Relaxed crystal structures

Pb2Ti4O9F2 (C2/m), relaxed in r2SCAN:
{"group": "C2/m", "cell": {"a": 14.772, "b": 3.819, "c": 10.272, "beta": 133.1}, "sites": [["Pb", "4i", 0.4166, 0, 0.1605], ["Ti", "4i", 0.1215, 0, 0.547], ["Ti", "4i", 0.16, 0, 0.2255], ["O", "2a", 0, 0, 0], ["O", "4i", 0.0618, 0, 0.6632], ["O", "4i", 0.1202, 0, 0.3526], ["O", "4i", 0.3021, 0, 0.758], ["O", "4i", 0.3517, 0, 0.4294], ["F", "4i", 0.2147, 0, 0.064]]}

UO2F2 (R-3m), relaxed in r2SCAN:
{"group": "R-3m", "cell": {"a": 4.219, "c": 16.186}, "sites": [["U", "3a", 0, 0, 0], ["O", "6c", 0, 0, 0.108], ["F", "6c", 0, 0, 0.334]]}

ThOF (P4/nmm), relaxed in r2SCAN:
{"group": "P4/nmm", "origin": 2, "cell": {"a": 3.992, "c": 5.895}, "sites": [["Th", "2c", 0.25, 0.25, 0.2182], ["O", "2a", 0.75, 0.25, 0], ["F", "2b", 0.75, 0.25, 0.5]]}

Th3O5F2 (R-3m), relaxed in r2SCAN:
{"group": "R-3m", "cell": {"a": 3.971, "c": 61.626}, "sites": [["Th", "6c", 0, 0, 0.6975], ["Th", "6c", 0, 0, 0.4215], ["Th", "6c", 0, 0, 0.1405], ["O", "6c", 0, 0, 0.0311], ["O", "6c", 0, 0, 0.7408], ["O", "6c", 0, 0, 0.1013], ["O", "6c", 0, 0, 0.4607], ["O", "6c", 0, 0, 0.8202], ["F", "6c", 0, 0, 0.3422], ["F", "6c", 0, 0, 0.3832]]}

U3O5F2 (C2/m), relaxed in r2SCAN:
{"group": "C2/m", "cell": {"a": 40.534, "b": 3.883, "c": 6.692, "beta": 92.7}, "sites": [["U", "4i", 0.0387, 0, 0.1791], ["U", "4i", 0.117, 0, 0.537], ["U", "4i", 0.2055, 0, 0.8978], ["U", "4i", 0.2981, 0, 0.5994], ["U", "4i", 0.3833, 0, 0.9637], ["U", "4i", 0.4611, 0, 0.3198], ["O", "4i", 0.0217, 0, 0.8498], ["O", "4i", 0.0565, 0, 0.5069], ["O", "4i", 0.0996, 0, 0.2048], ["O", "4i", 0.135, 0, 0.8678], ["O", "4i", 0.2031, 0, 0.229], ["O", "4i", 0.297, 0, 0.2652], ["O", "4i", 0.3597, 0, 0.6114], ["O", "4i", 0.4048, 0, 0.3107], ["O", "4i", 0.4401, 0, 0.9712], ["O", "4i", 0.4831, 0, 0.6696], ["F", "4i", 0.1756, 0, 0.5591], ["F", "4i", 0.237, 0, 0.5836], ["F", "4i", 0.2642, 0, 0.9264], ["F", "4i", 0.3262, 0, 0.9458]]}

Ce3O5F2 (R-3m), no spin, relaxed in r2SCAN:
{"group": "R-3m", "cell": {"a": 3.854, "c": 60.194}, "sites": [["Ce", "6c", 0, 0, 0.078], ["Ce", "6c", 0, 0, 0.1974], ["Ce", "6c", 0, 0, 0.3593], ["O", "6c", 0, 0, 0.039], ["O", "6c", 0, 0, 0.2415], ["O", "6c", 0, 0, 0.3203], ["O", "6c", 0, 0, 0.3983], ["O", "6c", 0, 0, 0.469], ["F", "6c", 0, 0, 0.1164], ["F", "6c", 0, 0, 0.1577]]}

U3O6F (Immm), relaxed in r2SCAN:
{"group": "Immm", "cell": {"a": 3.816, "b": 11.595, "c": 5.493}, "sites": [["U", "2a", 0, 0, 0], ["U", "4g", 0, 0.3372, 0], ["F", "2c", 0.5, 0.5, 0], ["O", "4j", 0.5, 0, 0.2234], ["O", "8l", 0, 0.1747, 0.239]]}

U3O6F (P21/m), relaxed in r2SCAN:
{"group": "P2_1/m", "cell": {"a": 6.768, "b": 3.847, "c": 9.554, "beta": 91.61}, "sites": [["U", "2e", 0.088, 0.25, 0.162], ["U", "2e", 0.404, 0.25, 0.8357], ["U", "2e", 0.7584, 0.25, 0.5062], ["O", "2e", 0.0569, 0.25, 0.4004], ["O", "2e", 0.0594, 0.25, 0.9218], ["O", "2e", 0.3019, 0.25, 0.6202], ["O", "2e", 0.397, 0.25, 0.0749], ["O", "2e", 0.7567, 0.25, 0.7518], ["O", "2e", 0.761, 0.25, 0.1977], ["F", "2e", 0.4437, 0.25, 0.3804]]}

U3O6F (P-1), relaxed in r2SCAN:
{"group": "P-1", "cell": {"a": 6.76, "b": 3.878, "c": 9.472, "alpha": 90.67, "beta": 91.11, "gamma": 90.19}, "sites": [["U", "2i", 0.0864, 0.2536, 0.1616], ["U", "2i", 0.4077, 0.2447, 0.8345], ["U", "2i", 0.7591, 0.257, 0.502], ["O", "2i", 0.0539, 0.263, 0.4013], ["O", "2i", 0.0639, 0.247, 0.9236], ["O", "2i", 0.3048, 0.2299, 0.6163], ["O", "2i", 0.3997, 0.2515, 0.0751], ["O", "2i", 0.7595, 0.2423, 0.7536], ["O", "2i", 0.762, 0.2589, 0.2008], ["F", "2i", 0.445, 0.2724, 0.3754]]}
